RbLi2BrCl2 (Immm)

RbLi2BrCl2 was built from RbLi2Cl3 (Immm; itself a constructed crystal) by replacing 33.3% of the Cl by Br in an ordered pattern.

We optimised the atoms and lattice with plane-wave HSE06 in our DFT code, keeping the symmetry. We then ran TASK (VASP) on the result. For comparison we relaxed it with the machine-learned potential SevenNet-l3i5 and r2SCAN+rVV10 (our DFT code).

Computing times, on virtual CPUs of a shared AMD EPYC server
Method | k-points | One run
HSE06 (our DFT code) | 6×6×6 | 46 s on 2 CPUs
r2SCAN (our DFT code) | 6×6×6 | 33 s on 1 CPU
r2SCAN+rVV10 (our DFT code) | 6×6×6 | 16 s on 1 CPU
TASK (VASP) | 6×6×6 | not given
N12-SX (VASP) | 4×4×4 | not given
HSE06+BSE (VASP) | 5×5×5 | not given
SevenNet-l3i5 | n/a | under 1 s on 1 CPU
One run is the wall time to compute the 6-atom cell from scratch, at fixed geometry with those k-points, plus any analysis of its bands, orbitals and charges, which differs between methods. Semilocal runs correct the energies, forces and stresses of N12-SX (VASP) for a coarse k-mesh, and a single run's time leaves them out. The time of a method with +BSE in its name includes its semilocal bands and screening, but not the run whose gap it borrows.

The formation energy's elemental references include the Br2 molecule. TASK is a meta-GGA for band gaps, whose exchange depends strongly on the kinetic energy density, with LDA correlation.

Property | HSE06 | SevenNet-l3i5 | r2SCAN+rVV10 | TASK
Band gap (eV) | 6.09 | n/a | 5.62 | 8.21
Formation energy (eV/atom) | −1.921 | −1.824 | −2.111 | n/a
Volume per atom (Å³) | 24.84 | 25.44 | 23.91 | n/a
Harmonic-mean electron mass (m_e) | 0.400 | n/a | 0.406 | 0.464
Highest TO phonon at Γ (cm⁻¹) | n/a | 321 | n/a | n/a

In HSE06 the gap is nearly direct. Excitons were added by the Bethe-Salpeter equation (HSE06+BSE, in VASP), on PBEsol bands moved rigidly to the gap of HSE06. In tests, such excitons' binding energies lay up to 35% above those of published calculations. The ions are held still. In a polar crystal their screening weakens the real binding, at times severalfold if it is well under 1 eV. The equation's k-mesh and limited bands can put its refractive index 5% off, or 10% near the absorption edge. HSE06's gap is often 1 to 3 eV too narrow in a wide-gap crystal, and about 1 eV in a thin film, which puts the excitons too low by as much, and an index up to 15% too high. In HSE06+BSE, the lowest direct exciton's binding energy is 0.89 eV, the lowest bright exciton's energy is 5.24 eV and the mean refractive index at 589 nm is 1.83. The binding energy counts from the smallest direct gap, and that exciton is bright.

At 0 K, PBEsol in our DFT code finds no imaginary vibration at the zone centre, though SevenNet-l3i5 finds it unstable, with imaginary vibration at the zone centre (down to 95i cm⁻¹).

data_RbLi2BrCl2
_symmetry_space_group_name_H-M 'Immm'
_symmetry_Int_Tables_number 71
_cell_length_a 4.236
_cell_length_b 5.404
_cell_length_c 13.022
_cell_angle_alpha 90
_cell_angle_beta 90
_cell_angle_gamma 90
loop_
_atom_site_label
_atom_site_fract_x
_atom_site_fract_y
_atom_site_fract_z
Li1 0 0 0.3016
Br1 0 0 0.5
Cl1 0.5 0 0.2123
Rb1 0 0 0